Relaxed crystal structures

ZnSiO3 (Fmmm), relaxed in r2SCAN:
{"group": "Fmmm", "cell": {"a": 11.615, "b": 9.474, "c": 5.754}, "sites": [["Zn", "8f", 0.25, 0.25, 0.25], ["Si", "8g", 0.1006, 0, 0], ["O", "8i", 0, 0, 0.2063], ["O", "16o", 0.1791, 0.1404, 0]]}

ZnSiO3 (C2/c), relaxed in r2SCAN:
{"group": "C2/c", "cell": {"a": 9.381, "b": 4.304, "c": 5.393, "beta": 99.57}, "sites": [["Zn", "4d", 0.25, 0.25, 0.5], ["Si", "4e", 0, -0.2223, 0.25], ["O", "4a", 0, 0, 0], ["O", "8f", 0.1495, 0.5902, 0.2703]]}

ZnSiO3 (Cm), relaxed in r2SCAN:
{"group": "Im", "cell": {"a": 10.655, "b": 7.876, "c": 5.065, "beta": 94.82}, "sites": [["Zn", "4b", 0.155, 0.2088, 0.01], ["Zn", "2a", 0.8925, 0, 0.5203], ["Si", "2a", 0.1866, 0, 0.5339], ["Si", "4b", 0.855, 0.1987, -0.0006], ["O", "4b", 0.2544, 0.1792, 0.6518], ["O", "2a", 0.1867, 0, 0.2199], ["O", "2a", 0.0595, 0, 0.6791], ["O", "4b", 0.8031, 0.18, 0.6918], ["O", "2a", 0.8413, 0, 0.135], ["O", "4b", 0.9912, 0.2713, 0.0651]]}

ZnSiO3 (I-4m2), relaxed in r2SCAN:
{"group": "I-4m2", "cell": {"a": 9.953, "c": 5.959}, "sites": [["Zn", "8i", 0.1495, 0, 0.8255], ["Si", "8i", 0.2837, 0, 0.3196], ["O", "8i", 0.1472, 0, 0.1563], ["O", "8i", 0.2493, 0, 0.5766], ["O", "8h", 0.1336, 0.6336, 0.75]]}

ZnSiO3 (P212121), relaxed in r2SCAN:
{"group": "P2_12_12_1", "cell": {"a": 5.459, "b": 4.862, "c": 9.598}, "sites": [["Zn", "4a", 0.5838, 0.4148, 0.0233], ["Si", "4a", 0.086, 0.5685, 0.1731], ["O", "4a", 0.9318, 0.4255, 0.0471], ["O", "4a", 0.3707, 0.56, 0.1525], ["O", "4a", -0.0021, 0.8962, 0.1837]]}

ZnSiO3 (R-3), relaxed in r2SCAN:
{"group": "R-3", "cell": {"a": 14.437, "c": 7.724}, "sites": [["Zn", "18f", 0.4202, 0.4041, 0.0764], ["Si", "18f", 0.1832, 0.1992, 0.0617], ["O", "18f", 0.0941, 0.1791, 0.9119], ["O", "18f", 0.3006, 0.2789, 0.9795], ["O", "18f", 0.1601, 0.2476, 0.2368]]}

ZnSiO3 (P63/mmc), relaxed in r2SCAN:
{"group": "P6_3/mmc", "cell": {"a": 3.129, "c": 11.064}, "sites": [["Zn", "2a", 0, 0, 0], ["Si", "2c", "1/3", "2/3", 0.25], ["O", "2b", 0, 0, 0.25], ["O", "4f", "1/3", "2/3", 0.0995]]}
